Relaxed structures from a DFT study of the etch step (*N)2(*NH)SiF + HF(g) → (*N)2SiF2···*NH2 (HF adding across the Si-N back bond (to *NH); biaxially strained by +2%) on β-Si3N4(0001) with 6.0 NH2 and 6.0 NH per nm²

They can include metastable forms, forms that only their symmetry keeps from distorting, and reference structures, such as a clean host or a free molecule. Many lattices were held, and may come from another functional. Learned potentials proposed many of the starting structures, and made any amorphous part.

A slab (2 F, 44 H, 68 N and 45 Si atoms), relaxed in r2SCAN+rVV10 with the first 60 atoms held:
159
Lattice="13.4213 0 0 -6.7106 11.6232 0 0 0 25" pbc="T T F"
H 11.125 0.996 6
H 6.996 1.388 6
H 2.011 1.49 6
H 4.414 4.87 6
H 0.285 5.262 6
H 8.721 5.365 6
H -2.296 8.745 6
H 6.996 9.137 6
H 2.011 9.239 6
H 4.637 1.903 6.36
H -0.671 2.781 6.36
H 9.454 3.065 6.359
H -2.073 5.777 6.36
H 6.04 6.655 6.36
H 2.743 6.939 6.359
H 4.637 9.652 6.36
H -0.671 10.53 6.36
H -3.967 10.814 6.359
N 8.947 0 7.197
Si 10.696 0.217 7.197
Si 7.885 1.406 7.197
Si 1.55 2.252 7.197
N -0.208 2.44 7.197
N 4.701 2.475 7.197
N 8.927 2.834 7.197
N 2.237 3.874 7.197
Si 3.986 4.091 7.197
Si 1.175 5.28 7.197
Si 8.261 6.126 7.197
N -2.009 6.349 7.197
N 6.503 6.314 7.197
N 2.217 6.708 7.197
N -4.474 7.749 7.197
Si -2.725 7.966 7.197
Si 7.885 9.155 7.197
Si 1.55 10 7.197
N -0.208 10.189 7.197
N 4.701 10.223 7.197
N -4.494 10.583 7.197
N 4.474 0 8.649
N 11.204 1.04 8.649
N 2.009 1.399 8.649
N 6.918 1.434 8.649
Si 5.16 1.623 8.649
Si -1.175 2.468 8.649
Si 9.436 3.658 8.649
N -2.237 3.874 8.649
N 4.494 4.915 8.649
N 0.207 5.309 8.649
N 8.72 5.274 8.649
Si -1.55 5.497 8.649
Si 5.536 6.343 8.649
Si 2.725 7.532 8.649
N 4.474 7.749 8.649
N -2.217 8.789 8.649
N 2.009 9.149 8.649
N 6.918 9.183 8.649
Si 5.16 9.372 8.649
Si -1.175 10.217 8.649
Si -3.986 11.406 8.649
Si 10.694 0.183 10.078
Si 7.909 1.402 10.08
Si 1.539 2.247 10.131
N -0.22 2.45 10.079
N 4.715 2.47 10.084
N 8.939 2.834 10.086
N 2.24 3.866 10.111
Si 3.984 4.07 10.084
Si 1.199 5.277 10.082
Si 8.242 6.145 10.084
N -1.993 6.345 10.086
N 6.494 6.319 10.082
N 2.216 6.715 10.084
N -4.47 7.753 10.116
Si -2.722 7.95 10.091
Si 7.908 9.174 10.089
Si 1.523 10.002 10.088
N -0.223 10.189 10.088
N 4.711 10.211 10.089
N -4.489 10.603 10.095
N 2.242 11.611 10.108
N 11.202 1.025 11.529
N 6.943 1.407 11.517
Si 5.203 1.618 11.532
Si -1.244 2.466 11.466
Si 9.429 3.693 11.526
N 4.485 4.927 11.511
N 0.224 5.269 11.529
N 8.709 5.281 11.526
Si -1.516 5.491 11.534
Si 5.509 6.336 11.531
Si 2.72 7.546 11.54
N -2.212 8.782 11.533
N 1.99 9.139 11.531
N 6.921 9.166 11.526
Si 5.185 9.345 11.537
Si -1.213 10.221 11.542
N 4.47 0.02 11.637
N 1.951 1.407 11.595
N -2.245 3.886 11.616
N 4.465 7.748 11.637
Si -4.002 11.456 11.567
N -0.208 2.46 12.9
N 4.8 2.589 12.885
N 8.922 2.761 12.876
N 6.559 6.343 12.89
N -2.064 6.387 12.889
N 2.213 6.616 12.899
N -0.154 10.227 12.899
N 4.64 10.243 12.904
N -4.529 10.493 12.883
Si 10.658 0.188 12.962
Si 7.901 1.377 12.964
Si 3.991 4.1 12.958
Si 1.224 5.209 12.963
Si 8.264 6.148 12.964
Si -2.75 7.974 12.978
Si 7.897 9.113 12.969
Si 1.551 10.016 12.966
N 2.276 3.832 13.106
N 8.953 7.732 13.121
N 2.232 11.616 13.093
Si 1.671 2.197 13.227
H -0.38 3.338 13.426
H -0.677 1.782 13.545
H 4.473 1.972 13.623
H -2.437 5.762 13.602
H 2.971 6.553 13.583
H 6.24 7.023 13.585
H 4.172 9.616 13.564
H -0.493 10.88 13.605
H 9.334 3.095 13.738
H -3.954 10.647 13.705
F 2.843 1.226 13.902
N 0.173 5.066 14.321
N 11.324 0.957 14.369
N 6.954 1.337 14.401
N 4.38 5.026 14.365
N 8.772 5.289 14.394
N -2.294 8.843 14.389
N 6.881 9.013 14.365
N 2.137 9.183 14.358
H 5.352 5.263 14.516
H -0.474 5.815 14.521
H 1.854 8.217 14.467
H -1.315 9.055 14.521
H 6.181 9.738 14.451
H 6.304 2.088 14.582
H 8.186 4.503 14.651
F 1.056 2.199 14.809
H 10.817 1.682 14.856
H 11.793 0.359 15.036
H 7.409 1.009 15.241
H 0.552 4.629 15.15
H 3.932 4.717 15.217
H 8.863 5.901 15.197
H 7.37 8.879 15.241
H 2.086 9.686 15.233
H -2.745 8.585 15.254

A slab (2 F, 44 H, 68 N and 45 Si atoms), relaxed in r2SCAN+rVV10 with the first 60 atoms held:
159
Lattice="13.4213 0 0 -6.7106 11.6232 0 0 0 25" pbc="T T F"
H 11.125 0.996 6
H 6.996 1.388 6
H 2.011 1.49 6
H 4.414 4.87 6
H 0.285 5.262 6
H 8.721 5.365 6
H -2.296 8.745 6
H 6.996 9.137 6
H 2.011 9.239 6
H 4.637 1.903 6.36
H -0.671 2.781 6.36
H 9.454 3.065 6.359
H -2.073 5.777 6.36
H 6.04 6.655 6.36
H 2.743 6.939 6.359
H 4.637 9.652 6.36
H -0.671 10.53 6.36
H -3.967 10.814 6.359
N 8.947 0 7.197
Si 10.696 0.217 7.197
Si 7.885 1.406 7.197
Si 1.55 2.252 7.197
N -0.208 2.44 7.197
N 4.701 2.475 7.197
N 8.927 2.834 7.197
N 2.237 3.874 7.197
Si 3.986 4.091 7.197
Si 1.175 5.28 7.197
Si 8.261 6.126 7.197
N -2.009 6.349 7.197
N 6.503 6.314 7.197
N 2.217 6.708 7.197
N -4.474 7.749 7.197
Si -2.725 7.966 7.197
Si 7.885 9.155 7.197
Si 1.55 10 7.197
N -0.208 10.189 7.197
N 4.701 10.223 7.197
N -4.494 10.583 7.197
N 4.474 0 8.649
N 11.204 1.04 8.649
N 2.009 1.399 8.649
N 6.918 1.434 8.649
Si 5.16 1.623 8.649
Si -1.175 2.468 8.649
Si 9.436 3.658 8.649
N -2.237 3.874 8.649
N 4.494 4.915 8.649
N 0.207 5.309 8.649
N 8.72 5.274 8.649
Si -1.55 5.497 8.649
Si 5.536 6.343 8.649
Si 2.725 7.532 8.649
N 4.474 7.749 8.649
N -2.217 8.789 8.649
N 2.009 9.149 8.649
N 6.918 9.183 8.649
Si 5.16 9.372 8.649
Si -1.175 10.217 8.649
Si -3.986 11.406 8.649
Si 10.706 0.187 10.089
Si 7.912 1.407 10.081
Si 1.542 2.248 10.125
N -0.221 2.455 10.093
N 4.713 2.472 10.079
N 8.934 2.84 10.083
N 2.235 3.865 10.119
Si 3.981 4.072 10.088
Si 1.193 5.282 10.085
Si 8.231 6.142 10.084
N 6.481 6.305 10.091
N -2.002 6.354 10.074
N 2.215 6.715 10.082
N 8.944 7.747 10.105
Si -2.731 7.955 10.088
Si 7.904 9.163 10.085
Si 1.531 10.005 10.09
N -0.216 10.188 10.084
N 4.714 10.212 10.088
N -4.474 10.581 10.09
N 2.25 11.617 10.12
N 11.228 1.033 11.545
N 6.947 1.43 11.521
Si 5.206 1.62 11.524
Si -1.263 2.504 11.475
Si 9.408 3.705 11.526
N 4.453 4.91 11.535
N 0.204 5.292 11.524
N 8.685 5.284 11.526
Si -1.537 5.513 11.524
Si 5.496 6.315 11.547
Si 2.726 7.546 11.538
N -2.222 8.79 11.526
N 1.998 9.142 11.533
N 6.925 9.167 11.522
Si 5.19 9.34 11.534
Si -1.201 10.211 11.538
Si -3.966 11.419 11.547
N 4.49 0.019 11.618
N 1.966 1.372 11.579
N 11.149 3.91 11.597
N 4.468 7.741 11.635
N 4.737 2.557 12.87
N -0.263 2.658 12.947
N 8.928 2.767 12.882
N 6.547 6.337 12.908
N -2.07 6.403 12.883
N 2.228 6.6 12.886
N -0.139 10.236 12.89
N 4.646 10.244 12.888
N -4.447 10.479 12.894
Si 10.676 0.189 12.978
Si 7.907 1.383 12.967
Si 3.905 4.056 12.967
Si 1.203 5.224 12.957
Si 8.26 6.158 12.97
Si -2.761 7.981 12.987
Si 7.907 9.133 12.965
Si 1.566 10.022 12.971
N 8.957 0.004 13.119
Si 1.556 2.076 13.142
N 2.168 3.783 13.125
N 8.939 7.748 13.083
H -0.39 3.609 13.334
H 4.419 1.936 13.606
H -0.806 2.101 13.63
H -2.463 5.785 13.593
H 2.979 6.535 13.578
H 6.221 7.012 13.601
H 4.226 9.624 13.584
H -0.478 10.887 13.599
H 9.557 2.909 13.665
H -4.441 11.023 13.751
F 0.706 0.826 13.952
F 2.755 1.613 14.222
N 0.148 5.183 14.327
N 11.249 0.996 14.407
N 6.923 1.333 14.383
N 4.321 4.977 14.372
N 8.834 5.327 14.375
H -0.504 5.948 14.448
N 6.915 9.09 14.371
N 2.138 9.173 14.358
H 6.28 2.098 14.536
H 5.301 5.205 14.486
H 1.852 8.207 14.455
N -2.235 8.66 14.475
H -1.248 8.893 14.486
H 6.251 9.846 14.478
H 8.383 4.452 14.609
H 12.105 0.625 14.804
H -2.753 9.473 14.786
H 10.573 1.165 15.138
H 7.374 1.046 15.24
H 3.918 4.642 15.237
H 0.567 4.9 15.203
H 8.929 5.912 15.195
H 7.407 8.911 15.237
H 2.081 9.664 15.24

A slab (2 F, 44 H, 68 N and 45 Si atoms), relaxed in r2SCAN+rVV10 with the first 60 atoms held:
159
Lattice="13.4213 0 0 -6.7106 11.6232 0 0 0 25" pbc="T T F"
H 11.125 0.996 6
H 6.996 1.388 6
H 2.011 1.49 6
H 4.414 4.87 6
H 0.286 5.262 6
H 8.721 5.365 6
H -2.296 8.745 6
H 6.996 9.137 6
H 2.011 9.24 6
H 4.637 1.903 6.36
H -0.67 2.781 6.36
H 9.454 3.065 6.359
H -2.073 5.778 6.36
H 6.04 6.656 6.36
H 2.743 6.939 6.359
H 4.637 9.652 6.36
H -0.67 10.53 6.36
H -3.967 10.814 6.359
N 8.948 0 7.197
Si 10.696 0.217 7.197
Si 7.885 1.406 7.197
Si 1.55 2.252 7.197
N -0.208 2.44 7.197
N 4.701 2.475 7.197
N 8.927 2.834 7.197
N 2.237 3.874 7.197
Si 3.986 4.091 7.197
Si 1.175 5.28 7.197
Si 8.261 6.126 7.197
N -2.009 6.349 7.197
N 6.503 6.314 7.197
N 2.217 6.708 7.197
N -4.474 7.749 7.197
Si -2.725 7.966 7.197
Si 7.885 9.155 7.197
Si 1.55 10 7.197
N -0.208 10.189 7.197
N 4.701 10.224 7.197
N -4.494 10.583 7.197
N 4.474 0 8.649
N 11.204 1.04 8.649
N 2.009 1.4 8.649
N 6.918 1.434 8.649
Si 5.16 1.623 8.649
Si -1.175 2.468 8.649
Si 9.436 3.658 8.649
N -2.237 3.874 8.649
N 4.494 4.915 8.649
N 0.208 5.309 8.649
N 8.72 5.274 8.649
Si -1.55 5.497 8.649
Si 5.536 6.343 8.649
Si 2.725 7.532 8.649
N 4.474 7.749 8.649
N -2.217 8.789 8.649
N 2.009 9.148 8.649
N 6.918 9.183 8.649
Si 5.16 9.372 8.649
Si -1.175 10.217 8.649
Si -3.986 11.406 8.649
Si 10.693 0.183 10.079
Si 7.909 1.402 10.08
Si 1.539 2.247 10.131
N -0.22 2.449 10.079
N 4.715 2.47 10.084
N 8.939 2.834 10.086
N 2.24 3.866 10.113
Si 3.983 4.071 10.085
Si 1.2 5.277 10.082
Si 8.242 6.145 10.084
N -1.993 6.345 10.086
N 6.493 6.319 10.082
N 2.216 6.715 10.084
N -4.47 7.752 10.117
Si -2.722 7.95 10.092
Si 7.908 9.174 10.089
Si 1.523 10.002 10.089
N -0.223 10.189 10.089
N 4.712 10.211 10.089
N -4.489 10.603 10.096
N 2.242 11.611 10.108
N 11.203 1.024 11.529
N 6.944 1.408 11.518
Si 5.205 1.618 11.533
Si -1.244 2.465 11.466
Si 9.43 3.692 11.526
N 4.483 4.928 11.512
N 0.224 5.268 11.529
N 8.709 5.28 11.526
Si -1.516 5.489 11.533
Si 5.509 6.336 11.531
Si 2.72 7.546 11.541
N -2.211 8.782 11.534
N 1.99 9.139 11.532
N 6.921 9.166 11.527
Si 5.185 9.345 11.538
Si -1.213 10.221 11.542
N 4.471 0.02 11.637
N 1.951 1.407 11.595
N 11.176 3.885 11.616
N 4.465 7.748 11.638
Si -4.001 11.456 11.567
N -0.207 2.461 12.898
N 4.804 2.592 12.884
N 8.924 2.76 12.876
N 6.559 6.344 12.89
N -2.065 6.386 12.888
N 2.212 6.616 12.9
N -0.154 10.227 12.899
N 4.642 10.243 12.904
N -4.529 10.493 12.884
Si 10.658 0.187 12.964
Si 7.902 1.377 12.964
Si 3.991 4.101 12.959
Si 1.224 5.209 12.963
Si 8.265 6.148 12.964
Si -2.749 7.972 12.978
Si 7.898 9.113 12.97
Si 1.551 10.016 12.967
N 2.277 3.832 13.107
N 8.954 7.732 13.12
N 2.233 11.616 13.094
Si 1.673 2.196 13.226
H -0.379 3.339 13.424
H -0.674 1.784 13.543
H 4.49 1.977 13.629
H -2.441 5.761 13.6
H 2.969 6.554 13.585
H 6.24 7.024 13.584
H 4.177 9.616 13.566
H -0.495 10.877 13.607
H 9.358 3.076 13.734
H -3.955 10.649 13.707
F 2.849 1.23 13.901
N 0.172 5.065 14.321
N 11.323 0.954 14.372
N 6.955 1.337 14.402
N 4.382 5.024 14.367
N 8.775 5.288 14.392
N -2.29 8.838 14.39
N 6.884 9.013 14.367
N 2.135 9.183 14.36
H 5.353 5.261 14.517
H -0.478 5.813 14.52
H 1.849 8.218 14.472
H -1.309 9.044 14.521
H 6.186 9.74 14.456
H 6.315 2.095 14.59
H 8.203 4.487 14.633
F 1.054 2.189 14.807
H 10.822 1.677 14.867
H 11.814 0.362 15.028
H 7.409 1 15.239
H 0.551 4.63 15.151
H 3.933 4.714 15.219
H 8.844 5.895 15.201
H 7.374 8.875 15.241
H 2.088 9.688 15.234
H -2.738 8.572 15.254
